Relaxed crystal structures

MgPtGa2 (Fm-3m), relaxed in r2SCAN:
{"group": "Fm-3m", "cell": {"a": 6.312}, "sites": [["Pt", "4a", 0, 0, 0], ["Mg", "4b", 0.5, 0.5, 0.5], ["Ga", "8c", 0.25, 0.25, 0.25]]}

MgPtGa2 (F-43m), relaxed in r2SCAN:
{"group": "F-43m", "cell": {"a": 6.377}, "sites": [["Pt", "4a", 0, 0, 0], ["Ga", "4b", 0.5, 0.5, 0.5], ["Mg", "4c", 0.25, 0.25, 0.25], ["Ga", "4d", 0.75, 0.75, 0.75]]}

MgPtGa (F-43m), relaxed in PBEsol:
{"group": "F-43m", "cell": {"a": 6.042}, "sites": [["Pt", "4a", 0, 0, 0], ["Mg", "4c", 0.25, 0.25, 0.25], ["Ga", "4d", 0.75, 0.75, 0.75]]}

PtGaSi (F-43m), relaxed in PBEsol:
{"group": "F-43m", "cell": {"a": 5.836}, "sites": [["Pt", "4a", 0, 0, 0], ["Si", "4c", 0.25, 0.25, 0.25], ["Ga", "4d", 0.75, 0.75, 0.75]]}
